Relaxed surfaces of Sc3AsS (Pnma)

Miller indices refer to the conventional cell with roughly a = 10.2 Å, b = 3.8 Å, c = 10.1 Å. A slab's termination, or an adsorbate's site, needn't be the most stable one. Unless it was free, the lattice is the bulk crystal's, which may come from another functional.

A (013) slab (20 As, 20 S and 60 Sc atoms, net moment 20.8 μB), relaxed in r2SCAN:
100
Lattice="10.1398 0 0 0 15.0772 0 0 0 26.1444" pbc="T T F"
As 8.373 0.687 7.367
As 6.837 8.226 7.367
S 10.128 5.5 7.554
S 5.082 13.039 7.554
Sc 3.936 0.254 7.931
Sc 9.658 2.96 7.874
Sc 7.535 5.7 7.88
Sc 1.134 7.792 7.931
Sc 5.552 10.498 7.874
Sc 7.674 13.239 7.88
Sc 6.395 2.467 8.101
Sc 8.814 10.006 8.101
S 5.028 4.689 8.506
Sc 4.598 7.32 8.545
S 0.042 12.228 8.506
Sc 0.472 14.858 8.545
As 1.984 2.065 8.602
Sc 2.289 4.869 8.551
As 3.086 9.603 8.602
Sc 2.781 12.408 8.551
S 5.266 0.86 10.035
As 8.206 3.441 10.021
S 9.943 8.399 10.035
As 7.004 10.979 10.021
Sc 7.9 0.67 10.183
Sc 9.679 5.739 10.245
Sc 7.31 8.209 10.183
Sc 5.531 13.277 10.245
Sc 3.9 3.03 10.355
Sc 1.17 10.569 10.355
Sc 6.318 5.321 10.72
Sc 8.892 12.86 10.72
Sc 2.851 0.055 10.892
Sc 2.219 7.593 10.892
Sc 0.491 2.528 10.972
Sc 4.578 10.067 10.972
S 4.907 7.462 11.124
S 0.163 15 11.124
As 1.949 4.818 11.24
As 3.121 12.356 11.24
S 5.243 3.655 12.504
As 8.192 6.232 12.489
S 9.967 11.194 12.504
As 7.018 13.77 12.489
Sc 5.544 0.986 12.68
Sc 9.666 8.525 12.68
Sc 7.901 3.485 12.754
Sc 7.309 11.023 12.754
Sc 3.851 5.816 12.923
Sc 1.219 13.355 12.923
Sc 8.921 0.522 13.221
Sc 6.288 8.061 13.221
Sc 2.831 2.853 13.39
Sc 2.239 10.392 13.39
Sc 0.474 5.352 13.465
Sc 4.596 12.891 13.465
S 0.173 2.683 13.641
S 4.897 10.222 13.641
As 3.122 0.107 13.656
As 1.948 7.645 13.656
As 7.019 1.52 14.905
As 8.191 9.059 14.905
S 5.233 6.415 15.021
S 9.977 13.953 15.021
Sc 5.561 3.81 15.172
Sc 9.648 11.348 15.172
Sc 7.92 6.283 15.252
Sc 7.289 13.822 15.252
Sc 1.248 1.017 15.424
Sc 3.822 8.555 15.424
Sc 8.969 3.308 15.789
Sc 6.24 10.846 15.789
Sc 4.609 0.6 15.899
Sc 0.461 8.138 15.899
Sc 2.83 5.668 15.962
Sc 2.24 13.206 15.962
As 3.136 2.897 16.123
S 0.197 5.478 16.11
As 1.934 10.436 16.123
S 4.873 13.017 16.11
As 7.054 4.273 17.542
As 8.155 11.812 17.542
Sc 7.359 1.469 17.594
S 10.098 1.649 17.639
Sc 5.542 6.557 17.6
Sc 7.85 9.008 17.594
S 5.112 9.187 17.639
Sc 9.668 14.096 17.6
Sc 1.326 3.871 18.043
Sc 3.744 11.41 18.043
Sc 9.006 6.085 18.214
Sc 6.204 13.623 18.214
Sc 2.465 0.638 18.265
Sc 4.588 3.378 18.27
Sc 2.604 8.176 18.265
Sc 0.482 10.917 18.27
S 5.058 0.838 18.591
S 0.012 8.376 18.591
As 3.303 5.651 18.778
As 1.767 13.189 18.778

A (101) slab (8 As, 8 S and 24 Sc atoms, net moment 4.7 μB), relaxed in r2SCAN with the first 17 atoms held:
40
Lattice="3.7347 0 0 0 14.304 0 0 0 29.064" pbc="T T F"
Sc 0.934 7.73 11.766
As 2.801 5.736 11.861
As 2.801 12.889 11.862
S 0.934 2.372 12.671
Sc 0.934 11.078 12.726
S 2.801 9.287 12.908
Sc 0.934 14.115 13.528
Sc 0.934 4.863 13.668
Sc 2.801 2.182 14.462
Sc 2.801 7.233 14.602
S 0.934 12.062 15.222
Sc 2.801 10.27 15.403
S 2.801 4.672 15.458
As 0.934 1.309 16.269
As 0.934 8.459 16.267
Sc 2.801 13.619 16.364
Sc 0.934 5.806 17.021
Sc 2.801 0.107 7.602
S 0.934 4.949 8.135
Sc 2.801 3.203 8.191
S 2.801 12.058 8.33
As 0.934 1.358 9.1
Sc 2.801 6.54 9.171
As 0.934 8.463 9.217
Sc 0.934 12.992 9.89
Sc 2.801 10.16 10.042
Sc 0.934 4.071 10.634
Sc 2.801 1.259 11.123
Sc 2.801 2.966 17.479
Sc 0.934 11.193 17.774
Sc 2.801 8.328 18.244
Sc 0.934 0.557 18.913
As 2.801 5.674 19.033
As 2.801 12.827 19.064
S 0.934 9.465 19.749
Sc 0.934 3.838 19.905
S 2.801 2.087 19.97
Sc 0.934 6.961 20.607
Sc 0.934 11.823 20.831
Sc 2.801 9.37 21.612

A (112) slab (16 As, 16 S and 48 Sc atoms, net moment 17.9 μB), relaxed in r2SCAN:
80
Lattice="10.8057 0 0 -2.5816 12.2849 0 0 0 26.7949" pbc="T T F"
Sc 6.261 1.433 7.68
As 6.22 4.121 7.767
Sc 5.444 11.017 7.779
Sc 3.786 5.227 8.367
S 1.848 6.96 8.662
As 2.939 11.061 8.687
S 8.693 0.931 8.782
Sc 6.692 6.467 8.984
Sc 3.967 8.506 8.984
Sc 0.838 9.4 9.187
As -1.214 11.194 9.198
Sc 3.553 0.551 9.287
S 2.554 3.037 9.331
S 6.502 9.087 9.283
Sc 8.31 3.472 9.36
Sc 0.355 1.607 9.546
Sc 0.659 4.827 9.746
As 9.039 5.966 10.236
Sc 5.123 3.301 10.276
Sc 6.756 0.616 10.531
Sc 7.117 11.35 10.492
Sc 8.687 8.726 10.713
As 4.78 6.067 10.758
Sc 2.36 7.292 11.23
Sc 2.689 10.366 11.588
S 7.4 2.867 11.721
S 0.4 8.95 11.673
As 4.328 0.728 11.838
Sc 5.522 8.509 11.798
Sc -0.505 11.437 11.896
Sc 2.293 2.557 12.026
As 0.045 0.959 12.16
Sc 7.053 5.468 12.157
S 5.185 11.119 12.228
Sc 9.924 3.585 12.277
S 1.345 5.054 12.251
Sc -0.612 6.724 12.649
Sc 3.829 5.372 13.241
As 7.789 7.886 13.204
Sc 8.41 1.056 13.387
Sc 5.457 2.655 13.408
As 3.496 8.11 13.591
Sc 7.455 10.624 13.554
Sc 1.091 9.273 14.146
Sc 3.942 0.126 14.518
S -0.866 10.942 14.543
As 3.016 2.752 14.635
S 6.1 4.878 14.567
Sc 4.232 10.528 14.638
Sc 0.768 1.154 14.769
Sc 0.984 4.559 14.899
As 9.538 2.984 14.957
Sc 5.763 7.487 14.997
S 6.466 0.845 15.073
S 0.079 7.046 15.122
Sc 8.596 5.63 15.207
Sc 8.925 8.705 15.565
As 6.505 9.929 16.037
Sc 2.598 7.27 16.082
Sc 7.11 3.096 16.264
Sc 4.167 4.647 16.303
Sc 8.743 0.41 16.519
As 2.246 10.03 16.559
Sc -0.18 11.169 17.049
Sc 2.705 2.105 17.249
Sc 5.557 0.239 17.435
S 0.507 0.674 17.464
Sc -0.493 3.16 17.508
S 4.782 6.909 17.512
As 1.693 4.803 17.597
Sc -0.359 6.596 17.608
Sc 7.318 7.49 17.811
Sc 4.593 9.529 17.811
S 5.173 2.78 18.013
As 8.346 4.936 18.108
S -1.369 9.037 18.133
Sc 7.499 10.769 18.428
Sc 5.841 4.979 19.016
As 5.065 11.875 19.028
Sc 7.605 2.278 19.114

A (212) slab (16 As, 16 S and 48 Sc atoms, net moment 17.6 μB), relaxed in r2SCAN:
80
Lattice="12.5532 0 0 4.4445 11.7836 0 0 0 25.6116" pbc="T T F"
S 5.342 9.794 7.563
Sc 15.382 9.811 8.137
Sc 14.611 6.463 8.36
As 3.629 0.749 8.549
S 8.343 2.993 8.546
Sc 10.421 4.554 8.628
As 11.965 6.755 8.561
Sc 5.12 7.515 8.631
Sc 0.745 0.305 8.779
Sc 5.75 2.405 8.93
As 4.534 4.869 8.957
Sc 10.198 1.183 9.214
S 12.346 2.747 9.155
Sc 7.357 9.978 9.182
As 13.131 10.784 9.227
Sc 2.47 3.155 9.259
Sc 7.266 5.244 9.425
Sc 10.278 10.885 9.699
Sc 9.756 7.545 9.927
S 3.191 8.243 10.117
S 7.139 7.681 10.38
Sc 13.084 8.343 10.438
Sc 12.58 4.993 10.703
S 6.112 1.303 11.222
Sc 8.124 2.962 11.176
As 9.798 5.146 11.196
Sc 3.002 5.918 11.195
As 5.753 11.012 11.209
Sc 15.523 10.657 11.255
Sc 3.492 0.878 11.353
Sc 12.749 1.728 11.69
Sc 5.179 3.765 11.736
S 10.103 1.312 11.824
Sc 5.139 8.409 11.85
As 10.891 9.227 11.828
Sc 12.515 11.435 11.805
As 2.402 3.341 11.891
Sc 8.128 9.365 12.238
Sc 7.56 6.066 12.525
S 13.503 6.744 12.578
S 4.936 6.119 13.034
Sc 10.88 6.796 13.087
Sc 10.311 3.498 13.373
As 16.037 9.522 13.72
Sc 5.925 1.428 13.806
As 7.549 3.636 13.783
Sc 13.3 4.454 13.762
S 8.336 11.551 13.788
Sc 13.26 9.098 13.876
Sc 5.691 11.135 13.922
Sc 10.503 0.202 14.259
As 12.687 1.851 14.402
Sc 2.917 2.206 14.357
Sc 2.884 6.945 14.417
As 8.641 7.717 14.416
Sc 10.315 9.9 14.435
S 12.328 11.56 14.389
Sc 5.86 7.869 14.909
Sc 5.355 4.52 15.174
S 11.3 5.181 15.232
S 2.695 4.62 15.494
Sc 8.684 5.318 15.685
Sc 8.161 1.978 15.913
Sc 11.174 7.619 16.186
As 5.308 2.079 16.384
Sc 11.083 2.885 16.429
Sc 15.969 9.708 16.353
Sc 8.242 11.68 16.397
S 6.094 10.116 16.456
As 13.906 7.994 16.654
Sc 12.69 10.458 16.682
Sc 0.697 0.774 16.833
Sc 13.32 5.348 16.981
Sc 8.019 8.309 16.983
As 10.366 0.33 17.063
As 6.475 6.108 17.051
S 10.096 9.87 17.066
Sc 3.828 6.4 17.252
Sc 3.057 3.052 17.475
S 13.097 3.069 18.049

A (101) slab (8 As, 8 S and 24 Sc atoms, net moment 9 μB), relaxed in r2SCAN:
40
Lattice="3.7347 0 0 0 14.304 0 0 0 28.4093" pbc="T T F"
Sc 2.801 2.42 7.511
Sc 2.801 7.2 7.78
Sc 2.801 10.281 8.33
S 0.934 12.044 8.276
S 2.801 4.762 8.492
As 0.934 1.34 9.183
As 0.934 8.459 9.273
Sc 2.801 13.606 9.301
Sc 0.934 5.798 10.081
Sc 2.801 3.012 10.467
Sc 0.934 11.174 10.774
Sc 2.801 8.352 11.278
Sc 0.934 0.562 11.866
As 2.801 12.861 11.963
As 2.801 5.71 12.06
S 0.934 9.475 12.838
Sc 0.934 3.886 12.889
S 2.801 2.089 13.017
Sc 0.934 6.929 13.702
Sc 0.934 11.973 13.779
Sc 2.801 9.304 14.63
Sc 2.801 0.044 14.708
S 0.934 4.884 15.392
Sc 2.801 3.087 15.521
S 2.801 11.802 15.572
As 0.934 1.263 16.349
As 0.934 8.415 16.447
Sc 2.801 6.411 16.543
Sc 0.934 12.925 17.132
Sc 2.801 10.103 17.636
Sc 0.934 3.961 17.942
Sc 2.801 1.175 18.328
Sc 0.934 7.671 19.108
As 2.801 12.818 19.136
As 2.801 5.633 19.226
S 0.934 2.211 19.917
S 2.801 9.233 20.133
Sc 0.934 10.996 20.079
Sc 0.934 14.077 20.629
Sc 0.934 4.553 20.898

A (210) slab (16 As, 16 S and 48 Sc atoms, net moment 19.5 μB), relaxed in r2SCAN:
80
Lattice="10.0891 0 0 0 12.5939 0 0 0 25.9768" pbc="T T F"
Sc 6.503 1.999 7.678
Sc 8.63 8.296 7.678
S 1.677 2.491 7.901
Sc 7.215 5.283 7.871
S 3.368 8.788 7.901
Sc 7.919 11.58 7.871
As 10.009 6.033 8.015
As 5.125 12.329 8.015
Sc 9.459 3.389 8.434
Sc 5.675 9.686 8.434
Sc 0.639 0.323 8.535
Sc 4.405 6.62 8.535
As 4.933 3.969 8.702
As 0.111 10.266 8.702
S 8.338 1.164 9.238
S 6.796 7.461 9.238
Sc 3.655 1.626 9.413
Sc 2.031 4.629 9.353
Sc 1.39 7.923 9.413
Sc 3.013 10.926 9.353
Sc 8.757 6.116 10.505
Sc 6.377 12.413 10.505
Sc 7.109 3.127 10.571
Sc 8.025 9.424 10.571
S 1.775 0.328 10.818
S 3.269 6.625 10.818
As 0.003 3.804 11.092
As 5.041 10.101 11.092
Sc 4.396 4.383 11.444
Sc 0.648 10.68 11.444
Sc 9.437 1.166 11.533
Sc 5.696 7.463 11.533
As 5.004 1.761 11.845
As 0.04 8.058 11.845
S 6.832 5.242 12.186
S 8.302 11.539 12.186
Sc 2.045 2.465 12.41
Sc 3 8.762 12.41
Sc 1.35 5.754 12.501
Sc 3.694 12.051 12.501
Sc 8.739 3.929 13.476
Sc 6.395 10.226 13.476
Sc 7.089 0.92 13.567
Sc 8.044 7.217 13.567
S 3.257 4.441 13.791
S 1.787 10.737 13.791
As 10.049 1.624 14.132
As 5.085 7.921 14.132
Sc 4.393 2.22 14.444
Sc 0.652 8.517 14.444
Sc 5.693 5.3 14.533
Sc 9.441 11.597 14.533
As 10.086 5.878 14.885
As 5.048 12.175 14.885
S 6.82 3.057 15.158
S 8.314 9.354 15.158
Sc 2.064 0.259 15.406
Sc 2.98 6.556 15.406
Sc 1.332 3.566 15.472
Sc 3.712 9.863 15.472
Sc 8.699 1.759 16.564
Sc 8.058 5.053 16.623
Sc 6.434 8.056 16.564
Sc 7.076 11.35 16.623
S 3.293 2.221 16.738
S 1.751 8.518 16.738
As 5.156 5.713 17.275
As 9.978 12.01 17.275
Sc 5.684 3.063 17.442
Sc 9.45 9.36 17.442
Sc 0.63 6.294 17.542
Sc 4.414 12.591 17.542
As 0.08 3.65 17.962
As 4.964 9.947 17.962
S 6.721 0.895 18.075
Sc 2.874 4.399 18.106
S 8.412 7.192 18.075
Sc 2.17 10.696 18.106
Sc 1.459 1.386 18.299
Sc 3.586 7.683 18.299

A (201) slab (12 As, 12 S and 36 Sc atoms, net moment 2.3 μB), relaxed in r2SCAN with the first 22 atoms held:
60
Lattice="3.7347 0 0 0 22.5826 0 0 0 28.1484" pbc="T T F"
As 2.801 17.155 11.638
Sc 0.934 9.841 11.98
Sc 2.801 12.651 12.35
As 0.934 5.337 12.691
S 0.934 1.637 12.823
Sc 2.801 7.302 13.337
Sc 2.801 3.475 13.413
S 0.934 14.221 13.472
Sc 0.934 16.899 13.629
Sc 2.801 22.578 13.562
Sc 2.801 19.443 13.764
As 2.801 10.373 13.904
As 0.934 21.134 14.955
Sc 0.934 12.063 15.096
Sc 2.801 14.608 15.231
Sc 0.934 8.929 15.297
Sc 0.934 5.449 15.447
S 2.801 17.286 15.387
Sc 0.934 1.623 15.523
S 2.801 7.287 16.037
As 2.801 3.587 16.168
Sc 0.934 18.856 16.51
Sc 0.934 0.978 7.564
Sc 2.801 3.635 8.022
As 0.934 19.002 8.309
S 0.934 15.294 8.371
Sc 2.801 20.855 8.676
Sc 2.801 17.14 8.84
S 0.934 5.25 8.947
Sc 0.934 7.886 9.047
Sc 2.801 13.662 9.006
Sc 2.801 10.429 9.314
As 2.801 1.296 9.437
As 0.934 12.154 10.395
Sc 0.934 3.054 10.551
Sc 2.801 5.624 10.687
Sc 0.934 22.491 10.815
S 2.801 8.252 10.853
Sc 0.934 15.211 11.013
Sc 0.934 19.045 10.996
S 2.801 20.845 11.476
Sc 2.801 21.645 16.91
As 0.934 14.331 17.233
S 0.934 10.653 17.325
Sc 2.801 16.272 17.849
Sc 2.801 12.441 17.864
S 0.934 0.687 18.01
Sc 2.801 8.968 18.087
Sc 0.934 3.344 18.166
As 2.801 19.317 18.482
Sc 2.801 5.941 18.571
As 0.934 7.725 19.512
Sc 0.934 21.062 19.547
Sc 2.801 1.045 19.823
S 2.801 3.592 19.831
Sc 0.934 17.804 19.865
Sc 0.934 10.652 20.029
Sc 0.934 14.299 20.012
S 2.801 16.156 20.485
As 2.801 12.426 20.575

A (311) slab (20 As, 20 S and 60 Sc atoms, net moment 20.7 μB), relaxed in r2SCAN:
100
Lattice="10.7582 0 0 3.8895 14.602 0 0 0 27.1602" pbc="T T F"
S 8.516 10.56 7.534
Sc 7.145 2.518 7.672
Sc 10.363 12.335 7.725
As 4.493 7.327 7.848
As 11.875 14.584 7.921
Sc 4.379 4.581 7.998
Sc 7.034 5.827 8.234
Sc 6.357 9.286 8.269
S 4.829 2.097 8.458
Sc 1.966 6.39 8.58
S 0.841 1.854 9.107
As 4.872 11.354 9.236
Sc 7.52 12.143 9.291
As 8.627 3.954 9.407
Sc 3.192 9.257 9.409
Sc 12.922 12.571 9.483
Sc 5.057 14.045 9.567
Sc 5.917 0.151 9.843
Sc 9.761 6.396 9.802
S 11.497 8.339 9.808
Sc 9.189 9.692 9.922
Sc 9.162 1.325 9.966
S 7.465 7.748 10.01
Sc 3.075 2.059 10.291
As 3.123 4.789 10.397
As 10.391 12.116 10.401
Sc 5.954 3.478 10.463
Sc 5.014 6.772 10.56
Sc 11.32 3.817 10.803
S 7.385 14.178 10.886
Sc 6.357 9.733 11.404
S 14.119 14.003 11.458
Sc 1.855 6.818 11.778
Sc 11.711 10.119 11.814
As 7.212 1.448 11.936
Sc 3.81 11.498 11.904
As 3.769 8.77 11.969
Sc 8.465 3.876 12.198
S 10.181 5.817 12.285
Sc 8.514 12.184 12.373
Sc 11.667 13.432 12.447
S 6.145 5.222 12.462
Sc 7.874 7.146 12.479
As 9.151 9.55 12.738
As 1.825 2.266 12.771
Sc 5.675 14.117 12.803
Sc 4.631 0.928 12.881
Sc 3.715 4.238 12.993
Sc 10.006 1.315 13.289
S 6.084 11.614 13.317
S 12.839 11.51 13.843
Sc 5.028 7.206 13.871
Sc 11.319 4.284 14.168
Sc 10.402 7.594 14.28
As 2.451 6.256 14.389
Sc 2.49 9.007 14.357
As 9.772 13.574 14.422
Sc 7.16 1.376 14.681
S 8.888 3.3 14.698
Sc 7.256 9.692 14.713
Sc 10.409 10.94 14.788
S 4.852 2.705 14.876
Sc 6.569 4.646 14.962
As 7.822 7.074 15.224
As 4.396 14.353 15.191
Sc 4.355 11.626 15.256
Sc 7.212 13.005 15.347
Sc 2.421 1.704 15.383
S 4.804 9.121 15.702
Sc 12.566 13.391 15.756
S 11.539 8.946 16.274
Sc 3.714 4.704 16.357
Sc 10.02 1.75 16.6
Sc 9.079 5.044 16.697
As 1.153 3.733 16.763
As 8.532 11.008 16.759
Sc 11.959 6.463 16.87
S 7.569 0.774 17.15
Sc 5.872 7.197 17.194
Sc 9.735 13.431 17.238
Sc 9.116 8.371 17.317
S 3.536 0.183 17.352
Sc 5.273 2.126 17.358
Sc 3.108 9.079 17.593
Sc 6.001 10.553 17.677
As 6.407 4.568 17.753
Sc 4.973 13.867 17.751
Sc 11.403 10.981 17.869
As 3.293 11.77 17.924
S 3.434 6.667 18.053
Sc 2.31 2.132 18.58
S 10.205 6.425 18.702
Sc 7.999 2.695 18.926
Sc 12.566 13.838 18.891
Sc 10.654 3.941 19.163
As 7.048 8.54 19.239
As 10.541 1.195 19.312
Sc 8.56 10.789 19.436
Sc 7.888 6.003 19.488
S 10.407 12.564 19.626

A (103) slab (16 As, 16 S and 48 Sc atoms, net moment 13.4 μB), relaxed in r2SCAN:
80
Lattice="3.7347 0 0 0 32.0487 0 0 0 27.31" pbc="T T F"
Sc 2.801 25.688 7.584
Sc 0.934 30.089 7.733
Sc 0.934 22.954 7.78
Sc 0.934 8.948 7.965
Sc 2.801 13.416 8.286
As 0.934 27.463 8.284
As 0.934 11.568 8.389
Sc 0.934 17.711 8.58
S 0.934 20.422 8.717
S 2.801 3.954 8.864
S 0.934 15.137 8.942
S 2.801 30.862 9.193
Sc 0.934 5.646 9.318
Sc 2.801 1.405 9.425
As 2.801 7.732 9.391
As 2.801 23.793 9.557
Sc 2.801 28.4 10.05
Sc 2.801 10.456 10.089
Sc 2.801 19.47 10.221
Sc 0.934 25.63 10.335
Sc 2.801 16.01 10.632
Sc 0.934 22.151 10.716
Sc 0.934 13.25 10.819
Sc 0.934 31.11 10.979
As 0.934 1.756 11.386
Sc 2.801 3.781 11.436
As 0.934 17.83 11.449
Sc 0.934 8.086 11.458
S 0.934 10.778 11.941
S 0.934 5.5 12.026
S 2.801 26.491 12
S 2.801 21.201 12.253
Sc 2.801 23.867 12.608
As 2.801 14.161 12.691
Sc 0.934 28.148 12.664
As 2.801 30.149 12.704
Sc 2.801 0.819 13.179
Sc 2.801 18.745 13.32
Sc 2.801 9.763 13.421
Sc 0.934 15.982 13.52
Sc 2.801 6.346 13.79
Sc 0.934 12.565 13.889
Sc 0.934 3.583 13.99
Sc 0.934 21.51 14.131
As 0.934 8.168 14.618
As 0.934 24.228 14.606
Sc 2.801 26.229 14.646
Sc 0.934 30.51 14.702
S 0.934 1.128 15.057
S 2.801 16.829 15.284
S 0.934 27.886 15.31
S 2.801 11.55 15.369
As 2.801 4.498 15.861
Sc 2.801 14.242 15.852
Sc 0.934 18.547 15.874
As 2.801 20.572 15.924
Sc 2.801 23.267 16.331
Sc 2.801 9.078 16.49
Sc 2.801 0.177 16.594
Sc 0.934 6.319 16.678
Sc 2.801 28.747 16.975
Sc 0.934 2.858 17.089
Sc 0.934 11.872 17.221
Sc 0.934 25.977 17.26
As 0.934 30.584 17.753
As 0.934 14.597 17.919
Sc 0.934 20.923 17.885
Sc 2.801 16.683 17.992
S 0.934 23.516 18.117
S 2.801 7.192 18.368
S 0.934 18.374 18.446
S 2.801 1.906 18.593
Sc 2.801 4.617 18.73
As 2.801 10.761 18.921
Sc 0.934 8.912 19.024
As 2.801 26.914 19.026
Sc 2.801 13.381 19.345
Sc 2.801 31.423 19.53
Sc 2.801 24.289 19.577
Sc 0.934 28.689 19.726

A (100) slab (8 As, 8 S and 24 Sc atoms, net moment 0.7 μB), relaxed in r2SCAN:
40
Lattice="3.7347 0 0 0 10.0891 0 0 0 34.613" pbc="T T F"
Sc 2.801 1.92 7.538
As 0.934 0.089 7.885
Sc 0.934 4.421 8.403
Sc 2.801 8.782 9.194
S 0.934 6.812 9.52
S 2.801 3.264 9.837
Sc 0.934 1.404 10.252
Sc 2.801 5.698 10.899
As 2.801 10.066 11.657
Sc 0.934 8.031 11.926
Sc 2.801 3.001 12.531
As 0.934 5.045 12.821
Sc 0.934 0.653 13.549
Sc 2.801 6.378 14.298
S 0.934 8.284 14.602
S 2.801 1.795 14.942
Sc 0.934 3.706 15.234
Sc 2.801 9.418 16.007
As 2.801 5.04 16.713
Sc 0.934 7.083 17.017
Sc 2.801 2.038 17.596
As 0.934 10.085 17.9
Sc 0.934 4.374 18.606
Sc 2.801 8.75 19.379
S 0.934 6.839 19.671
S 2.801 3.24 20.011
Sc 0.934 1.333 20.315
Sc 2.801 5.697 21.064
As 2.801 0.001 21.792
Sc 0.934 8.046 22.082
Sc 2.801 2.987 22.687
As 0.934 5.022 22.956
Sc 0.934 0.653 23.714
Sc 2.801 6.449 24.361
S 0.934 8.309 24.776
S 2.801 1.768 25.093
Sc 0.934 3.737 25.419
Sc 2.801 9.466 26.21
As 2.801 5.134 26.728
Sc 0.934 6.964 27.075

A (201) slab (12 As, 12 S and 36 Sc atoms, net moment 3 μB), relaxed in r2SCAN:
60
Lattice="3.7347 0 0 0 22.5826 0 0 0 28.1208" pbc="T T F"
Sc 2.801 3.565 7.774
S 0.934 15.389 8.003
As 0.934 19.108 7.978
S 0.934 5.171 8.547
Sc 2.801 17.241 8.521
Sc 2.801 20.865 8.524
Sc 0.934 7.849 8.595
Sc 2.801 13.731 8.59
Sc 2.801 10.397 8.839
As 2.801 1.194 8.941
As 0.934 12.156 9.894
Sc 0.934 3.002 10.21
Sc 2.801 5.602 10.281
S 2.801 8.234 10.407
Sc 0.934 22.548 10.485
Sc 0.934 15.272 10.632
Sc 0.934 19.081 10.698
S 2.801 20.882 11.227
As 2.801 17.189 11.302
Sc 0.934 9.845 11.482
Sc 2.801 12.645 11.852
As 0.934 5.317 12.295
S 0.934 1.624 12.532
Sc 2.801 7.298 12.902
Sc 2.801 3.474 13.072
S 0.934 14.203 13.051
Sc 0.934 16.912 13.314
Sc 2.801 22.566 13.296
As 2.801 10.364 13.421
Sc 2.801 19.462 13.511
Sc 0.934 12.045 14.61
As 0.934 21.142 14.7
Sc 0.934 8.941 14.825
Sc 2.801 14.595 14.807
Sc 0.934 5.45 15.048
S 2.801 17.304 15.07
Sc 0.934 1.626 15.219
S 2.801 7.3 15.588
As 2.801 3.607 15.826
Sc 0.934 18.862 16.268
Sc 2.801 21.662 16.638
As 0.934 14.317 16.819
S 0.934 10.625 16.894
Sc 2.801 12.425 17.423
Sc 2.801 16.235 17.488
Sc 2.801 8.959 17.636
S 0.934 0.69 17.713
Sc 0.934 3.323 17.839
Sc 2.801 5.922 17.911
As 2.801 19.351 18.227
As 0.934 7.731 19.179
Sc 0.934 21.11 19.282
Sc 2.801 1.075 19.526
Sc 0.934 17.776 19.531
S 2.801 3.753 19.574
Sc 0.934 10.641 19.596
Sc 0.934 14.266 19.6
As 2.801 12.398 20.143
S 2.801 16.118 20.117
Sc 0.934 5.359 20.347

A (211) slab (16 As, 16 S and 48 Sc atoms, net moment 14.9 μB), relaxed in r2SCAN with the first 32 atoms held:
80
Lattice="10.7582 0 0 2.593 12.3241 0 0 0 26.5103" pbc="T T F"
As 5.702 11.411 11.085
Sc 6.326 4.127 11.174
Sc 3.784 5.968 11.302
Sc 11.689 7.964 11.397
Sc 8.515 10.101 11.446
Sc 11.705 4.593 11.496
Sc 8.531 6.73 11.544
Sc 5.677 8.726 11.639
Sc 3.136 10.567 11.768
As 3.759 3.284 11.857
Sc 1.855 1.335 12.074
As 9.139 4.253 12.526
S 6.094 6.357 12.61
Sc 7.867 1.831 12.701
S 10.176 0.47 12.8
S 8.747 12.233 13.023
Sc 11.057 10.873 13.122
S 2.071 6.347 13.213
As 9.785 8.451 13.297
Sc 6.31 11.369 13.749
As 4.406 9.42 13.966
Sc 5.029 2.136 14.055
Sc 2.488 3.977 14.184
Sc 10.393 5.973 14.279
Sc 7.218 8.111 14.327
Sc 10.408 2.602 14.377
Sc 7.234 4.74 14.426
Sc 4.381 6.735 14.521
Sc 1.839 8.577 14.649
As 2.463 1.293 14.738
Sc 3.152 11.668 14.955
As 7.842 2.262 15.408
S 4.614 10.334 7.558
As 4.441 1.07 8.139
Sc 6.262 3.027 8.244
Sc 5.011 8.006 8.428
Sc 7.522 6.032 8.611
Sc 2.255 9.926 8.586
As 4.816 5.311 8.666
Sc 6.939 10.703 8.682
Sc 9.642 12.066 8.693
Sc 2.113 6.583 8.786
Sc 9.819 8.768 8.792
Sc 1.88 0.177 8.96
Sc 3.189 3.246 9.3
As 10.309 6.213 9.505
S 7.37 8.379 9.744
S 0.743 2.412 9.802
Sc 9.154 3.767 9.809
Sc 9.768 0.523 10.225
S 7.446 1.868 10.19
S 3.4 8.342 10.37
As 11.119 10.464 10.459
Sc 5.009 1.045 10.874
S 4.797 4.366 15.514
S 11.474 10.824 15.64
Sc 9.181 12.169 15.606
S 7.48 10.233 15.891
Sc 9.8 8.871 15.963
S 11.552 4.305 16.099
As 8.503 6.463 16.138
Sc 5.074 9.434 16.738
Sc 3.742 0.177 16.969
As 3.215 7.419 17.041
Sc 1.185 1.932 17.133
Sc 9.119 4.009 17.126
Sc 5.96 6.239 17.223
Sc 11.346 6.645 17.246
Sc 9.108 0.596 17.253
Sc 5.888 2.743 17.435
Sc 3.088 4.714 17.364
Sc 12.54 9.642 17.66
As 3.627 11.612 17.706
As 6.418 0.262 18.28
S 3.4 2.423 18.274
Sc 8.186 10.136 18.366
S 10.271 8.629 18.573
S 6.472 8.325 18.742
As 7.185 4.46 18.931
Sc 8.451 6.758 18.855
